Relaxed structures: amorphous SiO2/HfO2 with an oxide layer of 75% Ga and 25% Ce

Each slab has the added oxide between SiO2 below and HfO2 above. Learned potentials melted, quenched and relaxed it. DFT then relaxed only its middle, for up to 12 steps.

A slab (Ce2Ga6Hf24O109Si24), relaxed in r2SCAN:
165
Lattice="10.5 0 0 0 10.5 0 0 0 29" pbc="T T F"
O 4.976 3.59 5.385
O 7.311 4.863 5.436
O 5.118 6.359 5.445
O 6.064 8.851 5.497
O 5.819 0.955 5.586
O 8.28 0.032 5.717
O 8.697 2.614 5.691
O 0.345 1.408 5.763
O 3.318 1.573 5.863
Si 5.746 4.946 5.901
Si 4.845 2.131 6.136
O 3.46 8.271 6.1
Si 6.719 10.214 6.121
Si 8.514 4.124 6.248
O 9.864 5.05 6.194
Si 5.002 7.804 6.174
Si 9.296 1.217 6.267
Si 1.825 1.175 6.441
O 1.703 10.051 6.446
O 1.164 7.209 6.652
Si 2.095 8.552 6.926
Si 0.31 5.913 7.226
O 5.679 4.941 7.534
O 5.481 2.404 7.647
O 1.847 2.175 7.729
O 7.958 3.794 7.745
O 5.318 7.782 7.774
O 6.62 9.999 7.759
O 9.252 0.925 7.896
O 1.253 4.799 7.958
Si 6.4 3.652 8.217
O 9.771 6.56 8.251
O 2.117 8.838 8.525
Si 1.799 3.466 8.707
Si 5.643 9.071 8.708
O 8.858 8.914 8.925
O 4.357 10.012 9.026
Si 9.154 10.473 9.213
Si 9.424 7.496 9.477
O 3.05 4.002 9.563
Si 2.939 9.673 9.681
O 0.102 0.178 9.838
O 0.772 2.774 9.819
O 6.412 3.771 9.857
O 6.124 8.359 10.046
O 8.217 6.755 10.22
O 2.438 0.607 10.29
O 8.154 0.232 10.526
O 0.13 7.692 10.528
Si 0.996 1.321 10.559
O 3.3 8.702 10.876
Si 6.935 7.338 10.997
Si 3.007 4.588 11.107
O 2.761 6.191 11.145
Si 6.005 4.357 11.352
O 6.257 5.967 11.481
O 4.454 4.19 11.672
Si 8.206 9.826 11.942
O 1.929 3.853 11.991
Si 2.997 7.573 11.967
O 0.528 1.478 12.1
Si 0.085 8.03 12.125
O 7.391 8.437 12.113
O 9.749 9.442 12.277
Ce 8.966 2.603 12.481
O 6.675 3.453 12.55
O 1.619 8.191 12.654
O 7.597 0.432 12.947
O 9.903 6.898 12.998
O 4.221 7.419 12.968
O 9.857 4.172 13.137
O 3.907 1.781 13.41
Ga 1.161 4.118 13.59
Ga 5.267 2.829 14.013
Ce 2.165 1.008 14.111
O 8.885 1.913 14.447
O 1.521 5.627 14.51
Ga 4.645 8.193 14.544
Si 7.664 0.852 14.576
Ga 10.406 6.784 14.731
O 1.575 2.851 14.831
O 3.514 9.641 14.76
O 6.29 1.575 14.941
O 4.588 4.168 15.05
O 6.3 8.009 15.186
O 8.042 10.018 15.381
O 8.822 7.35 15.518
O 3.665 7.226 15.808
Si 7.721 8.456 15.802
Hf 3.201 5.336 15.858
Ga 2.271 8.852 15.888
O 1.235 10.499 15.874
O 0.93 7.591 15.971
O 1.791 5.174 17.243
O 7.374 8.635 17.422
O 7.15 1.927 17.735
O 9.959 1.912 17.748
O 7.012 5.362 17.724
O 2.11 8.9 17.736
O 4.674 1.876 17.759
O 1.935 1.994 17.762
O 4.432 5.345 17.786
O 9.925 5.399 17.813
O 4.86 8.951 17.819
O 10.09 8.915 17.866
Hf 0.796 0.224 17.96
Hf 0.714 7.084 17.994
Hf 5.921 0.246 18.084
Hf 0.729 3.626 18.102
Hf 5.979 3.606 18.137
Hf 5.917 7.077 18.09
Hf 8.611 1.866 19.232
O 7.448 0.033 19.349
Hf 3.306 1.959 19.268
Hf 8.533 5.401 19.26
O 2.287 6.958 19.281
Hf 3.409 8.869 19.276
Hf 8.683 8.87 19.256
O 2.243 0.149 19.448
Ga 3.336 5.371 19.43
O 7.466 3.641 19.52
O 2.244 3.811 19.466
O 7.421 7.173 19.456
O 4.76 0.185 19.721
O 9.967 0.181 19.705
O 4.782 3.58 19.743
O 9.978 3.621 19.726
O 9.969 7.135 19.715
O 4.773 7.173 19.729
O 3.587 1.895 21.39
O 8.838 1.891 21.389
O 3.59 5.388 21.384
O 8.837 5.393 21.384
O 3.587 8.905 21.382
O 8.836 8.903 21.381
O 0.863 1.893 21.588
O 6.113 1.89 21.578
O 0.86 5.391 21.581
O 6.111 5.386 21.585
O 0.86 8.895 21.578
O 6.11 8.89 21.582
Hf 4.994 0.141 21.87
Hf 10.244 0.143 21.873
Hf 4.995 3.637 21.875
Hf 10.246 3.64 21.876
Hf 5 7.139 21.872
Hf 10.247 7.143 21.868
Hf 2.331 1.892 22.976
Hf 7.578 1.888 22.971
Hf 2.332 5.391 22.967
Hf 7.583 5.387 22.97
Hf 2.331 8.895 22.965
Hf 7.583 8.892 22.967
O 3.62 0.143 23.344
O 8.87 0.14 23.345
O 3.622 3.642 23.348
O 8.87 3.642 23.344
O 3.624 7.144 23.337
O 8.874 7.144 23.337
O 1.179 0.14 23.399
O 6.427 0.141 23.396
O 1.182 3.644 23.402
O 6.43 3.636 23.4
O 1.185 7.143 23.39
O 6.435 7.138 23.396

A slab (Ce2Ga6Hf24O109Si24), relaxed in r2SCAN:
165
Lattice="10.5 0 0 0 10.5 0 0 0 30" pbc="T T F"
O 4.485 0.013 5.348
O 4.401 7.62 5.41
O 4.502 2.638 5.894
Si 3.951 9.093 5.947
O 2.312 8.982 5.988
O 3.802 5.15 6.09
Si 5.057 1.201 6.345
O 6.688 1.162 6.51
O 2.048 3.235 6.722
Si 3.596 3.694 6.738
Si 4.222 6.594 6.691
O 0.42 6.954 7.125
Si 1.615 8.083 7.197
O 10.227 4.294 7.348
O 8.996 0.065 7.397
O 5.656 6.439 7.434
O 4.698 9.013 7.41
O 8.428 6.353 7.623
O 2.917 7.122 7.606
Si 7.608 0.792 7.826
Si 0.862 3.185 7.822
O 4.47 0.941 7.862
Si 9.959 5.845 7.864
O 0.477 1.61 8.005
O 0.916 9.347 7.998
Si 10.395 0.1 8.259
O 4.059 3.789 8.286
Si 6.963 6.134 8.326
O 6.933 4.547 8.616
Si 5.059 10.08 8.558
O 8.03 2.126 8.697
O 6.671 10.283 8.725
O 1.39 3.783 9.249
Si 7.041 3.19 9.47
O 10.1 5.632 9.518
O 6.686 7.241 9.481
O 5.642 2.456 9.714
Si 4.13 3.035 9.777
O 10.074 10.317 9.817
O 4.549 10.044 10.026
O 3.132 1.776 10.101
Si 0.351 4.394 10.337
O 4.004 7.465 10.508
O 9.988 3.044 10.629
Si 5.643 7.347 10.754
O 2.301 9.707 10.834
Si 3.443 0.364 10.87
O 1.283 7.45 10.941
O 7.547 3.471 11.016
O 4.118 3.929 11.192
Si 2.715 8.172 11.243
O 8.36 0.967 11.332
Si 9.563 10.351 11.307
Si 8.756 2.541 11.524
O 6.005 5.963 11.473
O 6.029 8.649 11.592
O 0.783 4.975 11.772
O 9.02 8.931 11.935
O 0.157 0.468 12.361
O 3.901 0.54 12.362
Ce 0.022 6.86 12.481
Ga 7.316 9.038 12.736
Si 4.492 3.892 12.783
Ga 7.028 5.743 12.921
O 2.843 8.01 12.861
O 8.845 5.494 12.97
O 9.214 2.569 13.099
O 5.317 2.573 13.32
Ga 5.149 0.749 13.64
Si 10.066 1.239 13.661
O 3.11 4.149 13.655
O 5.572 4.857 13.671
O 7.139 7.454 13.801
O 6.774 10.396 13.781
Ga 3.519 8.555 14.422
O 9.211 0.257 14.594
O 0.584 1.942 14.692
O 0.078 6.775 14.82
O 4.093 10.207 14.877
Ce 9.776 4.229 14.979
O 7.79 3.825 15.061
Si 2.936 3.879 15.274
O 4.916 7.537 15.303
Si 6.556 7.538 15.343
O 0.821 9.366 15.292
Hf 5.865 3.461 15.388
O 3.69 2.461 15.467
O 2.471 7.472 15.537
O 5.967 1.444 15.613
O 1.448 4.175 15.83
Si 0.875 7.85 15.797
Hf 7.594 0.244 15.905
O 4.122 4.849 16.023
O 6.943 6.114 16.003
O 7.194 8.789 16.052
Hf 0.35 0.637 16.34
Ga 3.937 0.812 16.34
Ga 3.711 6.66 16.619
O 8.834 1.775 16.665
O 2.245 0.347 17.103
O 9.588 4.631 17.134
O 9.558 9.987 17.348
O 6.137 3.748 17.37
O 0.669 7.703 17.419
Hf 7.658 5.379 17.66
O 2.456 5.635 17.77
O 7.108 0.194 17.945
O 0.604 2.031 17.92
O 2.936 3.137 17.859
O 4.469 0.801 18.086
Hf 0.961 4.168 18.112
O 8.388 7.043 18.243
O 3.948 7.673 18.188
Hf 4.441 4.327 18.452
Hf 8.697 1.39 18.681
Hf 9.656 8.484 18.701
O 6.003 5.787 18.806
Hf 2.549 1.429 18.856
Hf 2.136 7.115 19.238
Hf 5.853 0.242 19.506
O 0.505 5.832 19.55
O 9.438 2.984 19.685
O 6.867 1.957 19.79
O 9.259 10.297 19.845
O 1.678 3.527 19.936
O 3.66 5.654 19.92
Hf 5.163 7.252 19.946
O 0.865 8.56 19.904
O 4.456 3.243 20.119
O 6.286 8.856 20.218
O 3.983 0.681 20.492
O 1.363 0.964 20.459
O 9.119 7.779 20.753
O 3.414 7.968 20.862
Hf 0.209 2.629 21.164
Hf 2.992 4.342 21.409
Hf 10.308 9.643 21.548
Hf 5.721 2.522 21.59
Hf 10.398 6.227 21.574
O 6.15 6.534 21.597
O 6.468 0.57 21.757
O 1.923 5.94 21.902
Hf 2.827 0.849 22.137
O 10.017 4.274 22.183
Hf 7.689 7.892 22.218
O 9.975 1.106 22.279
O 2.075 2.777 22.309
O 4.709 4.401 22.411
O 1.541 9.904 22.44
O 7.497 2.981 22.475
O 0.455 7.815 22.688
Hf 2.546 7.973 22.692
O 8.631 9.572 22.835
O 8.753 6.314 22.924
O 4.543 1.592 22.961
Hf 8.265 1.23 23.395
Hf 5.35 6.114 23.434
O 3.663 9.706 23.392
Hf 5.583 10.157 23.374
O 6.148 8.185 23.544
Hf 8.389 4.357 23.609
O 3.596 6.846 23.936
O 6.735 5.116 24.408
O 8.987 2.701 24.514
O 6.823 0.538 24.564

A slab (Ce2Ga6Hf24O109Si24), relaxed in r2SCAN:
165
Lattice="10.5 0 0 0 10.5 0 0 0 29" pbc="T T F"
O 0.985 2.749 5.274
O 1.237 5.369 5.4
O 4.037 5.784 5.471
O 2.121 0.061 5.647
O 10.129 0.573 5.648
O 2.299 7.861 5.625
O 9.185 4.072 5.856
Si 2.515 6.272 5.948
Si 1.067 1.28 5.983
O 7.373 2.01 6.035
Si 0.334 4.105 5.971
O 6.572 4.59 5.959
O 6.233 7.219 6.019
O 8.583 8.67 5.953
Si 5.492 5.781 6.285
Si 7.741 3.559 6.487
Si 1.964 9.177 6.522
O 6.373 9.893 6.492
Si 9.562 9.841 6.561
Si 7.108 8.425 6.652
Si 7.122 0.737 7.051
O 0.416 9.106 7.072
O 8.574 0.166 7.578
O 1.441 1.63 7.552
O 0.587 4.054 7.571
O 2.531 6.176 7.566
O 5.068 5.57 7.845
O 2.905 9.26 7.848
O 7.752 3.458 8.143
O 3.155 3.699 8.116
O 7.347 8.009 8.211
O 6.284 1.317 8.307
Si 1.657 3.068 8.288
Si 3.575 5.255 8.4
Si 6.809 2.612 9.205
Si 2.7 8.999 9.429
Si 7.978 7.564 9.591
O 9.455 8.231 9.614
O 8.279 5.946 9.704
O 1.595 7.814 9.738
O 5.598 3.523 9.785
O 1.466 2.977 9.859
O 3.746 5.423 10.013
O 4.125 8.594 10.039
O 2.081 10.332 10.129
O 7.637 2.163 10.542
O 9.72 3.881 10.647
Si 0.208 7.885 10.557
O 7.027 7.976 10.809
Si 4.687 4.347 10.854
Si 9.134 5.343 10.927
Si 0.432 2.873 11.094
O 0.131 1.266 11.191
O 10.386 6.409 11.266
Si 1.1 10.492 11.41
O 0.295 9.091 11.633
O 5.646 5.413 11.741
Ce 5.107 7.837 11.726
O 3.864 3.406 11.803
Si 7.598 2.141 12.176
O 8.25 5.304 12.293
O 1.057 3.469 12.439
O 7.043 0.693 12.586
O 1.985 0.155 12.738
O 6.595 3.287 12.74
O 3.377 7.676 12.81
O 4.596 10.282 12.842
Si 6.767 4.889 12.884
O 8.979 2.401 12.974
Ga 2.731 3.297 13.22
O 6.626 8.81 13.516
Si 6.088 10.341 13.537
Si 3.27 0.349 13.66
Ce 0.314 5.858 13.845
O 9.529 7.45 13.926
O 3.349 1.849 14.158
O 2.454 4.801 14.192
O 6.489 5.539 14.282
Si 9.428 2.633 14.558
Ga 3.123 7.87 14.592
Ga 8.141 8.386 14.585
O 9.872 4.188 14.739
O 0.125 1.594 14.915
O 3.169 9.77 14.946
O 5.87 0.407 15.019
O 1.642 6.959 15.194
O 8.163 2.281 15.531
O 8.534 9.99 15.544
O 4.308 6.912 15.584
Ga 5.964 6.137 15.991
O 7.387 7.528 15.974
Ga 10.15 0.248 16.052
Hf 2.953 5.323 16.087
Hf 7.122 0.858 16.423
O 4.774 4.522 16.539
O 0.837 9.455 16.477
O 2.425 3.447 16.731
Ga 2.551 10.097 16.685
O 10.069 1.233 17.668
O 5.829 1.751 17.703
O 2.804 1.086 17.782
O 2.267 6.248 17.775
O 6.374 6.485 17.802
Hf 4.156 2.983 17.95
O 9.641 6.795 17.859
Hf 7.903 7.963 17.921
O 7.01 9.894 17.937
O 2.804 8.915 18.043
Hf 1.058 2.709 18.118
Hf 0.868 8.084 18.31
O 10.401 4.162 18.465
O 9.502 9.157 18.479
O 2.508 3.626 19.2
O 4.77 4.372 19.207
Hf 9.845 0.325 19.53
Hf 6.091 0.523 19.477
Hf 9.505 5.544 19.475
O 7.862 4.49 19.576
Hf 2.892 5.572 19.565
Hf 6.242 5.618 19.573
Hf 2.964 10.421 19.596
O 4.734 9.628 19.724
O 1.071 9.527 19.757
O 0.916 1.634 19.921
O 4.389 1.665 19.893
O 7.88 7.12 19.889
O 8.013 1.182 19.957
O 0.981 6.71 19.952
O 4.446 6.75 20.059
O 2.712 0.435 21.643
O 6.221 0.439 21.641
O 9.722 0.438 21.637
O 2.71 5.687 21.645
O 6.219 5.692 21.641
O 9.717 5.691 21.648
O 2.715 2.959 21.843
O 6.217 2.963 21.834
O 9.716 2.966 21.835
O 2.725 8.212 21.84
O 6.224 8.215 21.832
O 9.727 8.213 21.84
Hf 0.964 1.845 22.126
Hf 4.467 1.848 22.129
Hf 7.969 1.847 22.122
Hf 0.974 7.096 22.134
Hf 4.474 7.099 22.127
Hf 7.973 7.098 22.128
Hf 2.716 4.431 23.229
Hf 6.219 4.433 23.223
Hf 9.716 4.431 23.228
Hf 2.725 9.681 23.229
Hf 6.226 9.681 23.224
Hf 9.727 9.684 23.224
O 0.968 0.47 23.598
O 4.47 0.472 23.597
O 7.978 0.472 23.592
O 0.968 5.72 23.605
O 4.466 5.722 23.595
O 7.965 5.724 23.601
O 0.962 3.279 23.655
O 4.47 3.283 23.654
O 7.965 3.282 23.651
O 0.978 8.528 23.661
O 4.48 8.531 23.655
O 7.973 8.531 23.653

A slab (Ce2Ga6Hf24O109Si24), relaxed in r2SCAN:
165
Lattice="10.5 0 0 0 10.5 0 0 0 29" pbc="T T F"
O 3.092 10.142 5.343
O 5.09 1.649 5.36
O 2.459 2.173 5.375
O 7.808 2.2 5.625
O 2.63 7.328 5.649
Si 3.602 1.123 5.845
O 10.441 2.784 5.94
O 6.095 4.151 5.886
O 2.141 4.635 6.033
O 9.418 0.23 6.103
Si 6.279 2.517 6.077
O 0.182 6.115 6.095
Si 3.26 8.761 6.193
Si 1.507 3.139 6.272
Si 9.194 1.832 6.401
Si 1.749 6.162 6.426
O 4.846 8.746 6.416
O 8.343 5.433 6.532
O 9.32 8.074 6.66
O 6.265 6.781 6.832
Si 6.777 5.261 6.877
Si 9.443 6.507 7.031
O 7.219 9.412 6.955
Si 8.832 9.543 7.056
Si 6.088 8.315 7.322
O 3.617 1.126 7.476
O 6.202 2.205 7.676
O 2.619 8.9 7.67
O 1.699 2.822 7.867
O 8.988 1.961 8.026
O 1.749 6.509 8.033
O 6.53 4.688 8.377
Si 3.077 2.262 8.503
O 4.138 3.494 8.603
O 9.324 9.931 8.555
O 9.465 6.393 8.663
Si 2.61 7.685 8.745
Si 5.746 3.326 8.754
O 5.972 8.357 8.955
O 3.969 6.852 9.059
Si 9.244 0.899 9.249
O 2.831 1.567 9.916
Si 5.126 7.468 10.016
O 10.465 1.463 10.133
O 2.046 8.371 10.088
O 6.083 2.664 10.174
Si 9.067 6.732 10.229
O 8.214 0.379 10.423
O 8.31 8.152 10.523
O 8.353 5.441 10.824
O 5.865 6.317 10.815
O 4.426 8.38 11.162
Si 8.654 9.551 11.298
O 0.119 3.764 11.399
Si 2.889 8.767 11.428
Si 2.889 1.364 11.513
O 10.333 6.789 11.468
Si 0.089 2.187 11.598
Si 5.674 2.69 11.729
O 10.248 9.356 11.704
O 2.966 10.296 11.832
O 4.161 2.21 12.04
Ga 9.56 4.987 12.093
O 1.528 1.813 12.231
O 5.92 4.163 12.244
Si 5.599 5.737 12.321
Si 0.322 8.046 12.508
O 6.634 1.727 12.576
O 9.37 1.698 12.574
O 4.018 5.91 12.645
O 1.996 7.976 12.579
O 7.928 9.935 12.706
Si 7.983 1.025 13.107
O 6.637 6.352 13.375
O 9.18 4.87 13.816
Ga 2.898 6.111 13.987
O 10.34 7.934 13.999
O 1.4 5.328 14.532
O 4.604 0.626 14.697
O 7.894 1.305 14.698
Hf 7.496 5.406 14.91
O 5.694 4.182 14.959
O 0.223 2.562 15.306
Ce 5.571 1.916 15.463
Hf 10.399 4.461 15.515
O 3.728 6.564 15.546
Ga 9.533 1.258 15.669
Ga 9.89 8.211 15.787
O 9.342 9.966 15.937
O 8.342 3.8 16.012
O 9.049 6.502 15.973
Ga 4.983 5.293 16.236
O 6.482 6.412 16.373
O 0.763 8.091 17.157
O 0.848 4.655 17.439
O 3.597 4.751 17.434
O 9.114 1.508 17.532
O 3.926 1.636 17.533
Ce 2.503 6.872 17.49
O 6.601 1.403 17.557
O 6.023 4.238 17.633
O 1.448 1.367 17.793
O 8.907 8.456 17.778
O 6.431 8.697 17.779
O 3.436 8.861 17.76
Hf 7.744 6.866 17.944
Hf 7.874 3.216 17.965
Hf 7.891 10.21 18.001
Hf 2.554 3.128 18.073
O 8.591 5.056 18.191
Ga 2.733 0.012 18.275
O 4.125 6.724 19.048
Hf 10.48 1.432 19.212
Hf 5.286 1.548 19.202
Hf 10.466 8.417 19.177
Hf 5.057 8.583 19.183
Hf 5.117 4.912 19.271
Hf 10.311 5.008 19.26
O 9.361 3.124 19.432
O 9.352 10.243 19.41
O 3.987 3.215 19.539
O 1.358 6.715 19.511
O 6.549 6.617 19.594
O 9.338 6.822 19.576
O 1.382 10.088 19.603
O 4.129 10.411 19.558
O 6.629 3.159 19.717
O 1.346 3.255 19.663
O 6.669 10.353 19.67
O 0.233 1.47 21.31
O 5.483 1.465 21.322
O 0.228 4.965 21.31
O 5.478 4.96 21.323
O 0.231 8.467 21.312
O 5.48 8.456 21.323
O 2.762 1.464 21.506
O 8.011 1.462 21.515
O 2.758 4.969 21.508
O 8.005 4.96 21.523
O 2.76 8.467 21.508
O 8.008 8.462 21.518
Hf 1.645 3.216 21.789
Hf 6.894 3.21 21.81
Hf 1.644 6.717 21.791
Hf 6.894 6.711 21.81
Hf 1.645 10.217 21.791
Hf 6.897 10.212 21.805
Hf 4.229 1.463 22.902
Hf 9.486 1.463 22.901
Hf 4.227 4.964 22.904
Hf 9.486 4.961 22.902
Hf 4.227 8.463 22.904
Hf 9.484 8.463 22.901
O 0.281 3.216 23.267
O 3.082 3.215 23.318
O 5.524 3.21 23.282
O 8.339 3.21 23.335
O 0.28 6.714 23.268
O 3.081 6.717 23.323
O 5.525 6.708 23.282
O 8.34 6.714 23.332
O 0.279 10.218 23.266
O 3.081 10.215 23.326
O 5.523 10.212 23.273
O 8.338 10.214 23.332

A slab (Ce2Ga6Hf24O109Si24), relaxed in r2SCAN:
165
Lattice="10.5 0 0 0 10.5 0 0 0 29" pbc="T T F"
O 4.387 8.602 5.281
O 2.157 7.042 5.421
O 7.006 9.18 5.446
O 1.742 9.541 5.499
O 4.971 0.527 5.691
O 9.665 8.575 5.709
Si 2.89 8.423 5.857
Si 5.517 9.542 5.998
O 5.868 2.868 6.136
O 10.315 5.756 6.101
O 10.125 0.453 6.229
O 2.182 4.626 6.161
O 7.888 6.806 6.205
O 8.047 4.34 6.305
Si 8.16 8.385 6.28
Si 0.329 9.527 6.319
O 3.144 2.26 6.444
Si 1.388 6 6.398
Si 4.702 1.822 6.602
O 0.4 2.81 6.619
Si 8.85 5.644 6.769
Si 1.938 3.24 6.924
Si 7.188 3.207 7.027
Si 9.874 1.693 7.201
O 8.286 2.009 7.183
O 3.113 8.473 7.474
O 5.635 9.435 7.611
O 1.496 6.551 7.93
O 8.072 8.752 7.874
O 0.643 9.047 7.856
O 4.987 1.571 8.195
O 8.966 5.626 8.393
Si 1.843 8.073 8.398
O 1.97 3.516 8.508
O 6.578 3.609 8.497
O 10.328 1.296 8.685
Si 6.776 9.222 8.738
Si 5.478 2.742 9.266
O 4.31 3.787 9.631
O 6.18 7.975 9.59
O 7.017 10.391 9.777
Si 2.765 3.47 9.938
Si 8.715 5.902 9.966
O 2.019 8.289 9.962
Si 10.25 1.273 10.297
O 7.163 5.606 10.488
O 8.596 7.473 10.496
O 6.15 2.135 10.6
O 9.87 5.128 10.742
O 0.543 10.418 10.739
O 2.859 2.098 10.844
O 0.312 2.684 10.835
O 2.017 4.613 10.798
Si 6.959 7.222 10.79
O 8.766 1.304 10.931
Si 7.201 0.965 10.96
Si 1.66 9.309 11.161
Si 0.536 4.205 11.32
O 3.04 10.117 11.563
O 6.245 7.726 12.141
Si 2.804 1.155 12.175
O 6.821 0.449 12.447
O 1.349 8.392 12.428
O 0.574 4.349 12.909
O 1.425 1.209 12.987
O 4.086 1.236 13.165
Ce 5.211 9.257 13.181
Si 0.992 8.301 14.025
Si 0.095 5.268 14.133
O 9.015 5.499 14.069
Ga 0.194 0.665 14.224
O 0.776 6.704 14.233
O 10.312 9.392 14.234
Ga 7.361 0.758 14.278
O 8.998 1.547 14.48
O 6.947 9.439 14.46
Ga 4.19 2.128 14.794
O 3.458 3.745 14.918
O 4.739 8.413 15.021
O 2.207 8.63 15.026
O 5.956 1.503 15.215
O 7.04 6.634 15.259
O 0.436 4.308 15.448
Si 8.207 5.572 15.494
O 0.71 1.61 15.721
Ga 9.578 2.911 15.805
O 8.065 4.007 15.905
Ga 2.252 4.253 16.136
O 3.614 0.976 16.155
Hf 6.512 8.294 16.188
Hf 3.324 7.916 16.565
O 9.092 6.306 16.679
O 2.34 6.034 16.827
O 7.404 10.278 16.828
O 5.116 6.786 16.891
Hf 1.833 0.805 17.21
Hf 5.473 0.843 17.207
O 0.009 9.967 17.295
Ga 8.988 0.451 17.478
O 5.009 9.33 17.507
O 9.316 2.291 17.579
O 2.147 3.038 17.585
O 5.447 2.819 17.719
O 2.423 9.398 17.718
O 7.238 7.807 18.183
Hf 8.956 6.427 18.582
O 0.297 7.395 18.616
Hf 5.437 6.509 18.747
O 3.54 7.442 18.738
O 3.768 0.915 18.798
O 10.39 4.844 18.783
O 7.159 5.184 18.843
O 4.021 4.999 18.892
O 6.584 0.867 19.029
O 0.994 0.98 19.097
Hf 3.723 2.99 19.127
Hf 7.001 3.102 19.1
Ce 1.877 5.959 19.07
O 8.98 0.067 19.326
Hf 0.109 2.841 19.308
Hf 0.185 9.383 19.323
Hf 3.669 9.429 19.445
Hf 7.266 9.517 19.586
O 8.803 2.936 20.099
O 1.941 3.392 20.097
O 8.916 8.213 20.059
O 5.454 8.434 20.066
O 5.43 3.106 20.202
O 1.928 8.71 20.19
O 0.166 4.501 21.763
O 3.666 4.502 21.764
O 7.168 4.498 21.763
O 3.673 9.747 21.759
O 0.174 9.752 21.759
O 7.168 9.75 21.762
O 3.669 1.973 21.95
O 0.167 1.976 21.957
O 7.165 1.973 21.954
O 0.163 7.224 21.957
O 3.667 7.222 21.96
O 7.171 7.22 21.951
Hf 1.918 3.091 22.243
Hf 5.416 3.093 22.245
Hf 8.915 3.091 22.245
Hf 1.916 8.338 22.242
Hf 5.42 8.338 22.244
Hf 8.917 8.34 22.242
Hf 0.169 0.503 23.343
Hf 3.67 0.503 23.341
Hf 7.166 0.505 23.345
Hf 0.162 5.753 23.348
Hf 3.664 5.752 23.35
Hf 7.167 5.754 23.347
O 1.915 4.457 23.719
O 5.414 4.46 23.72
O 8.915 4.46 23.718
O 1.921 9.707 23.714
O 5.421 9.71 23.716
O 8.921 9.713 23.71
O 1.921 1.649 23.766
O 5.415 1.654 23.773
O 8.915 1.653 23.772
O 1.911 6.899 23.772
O 5.42 6.902 23.771
O 8.913 6.905 23.778
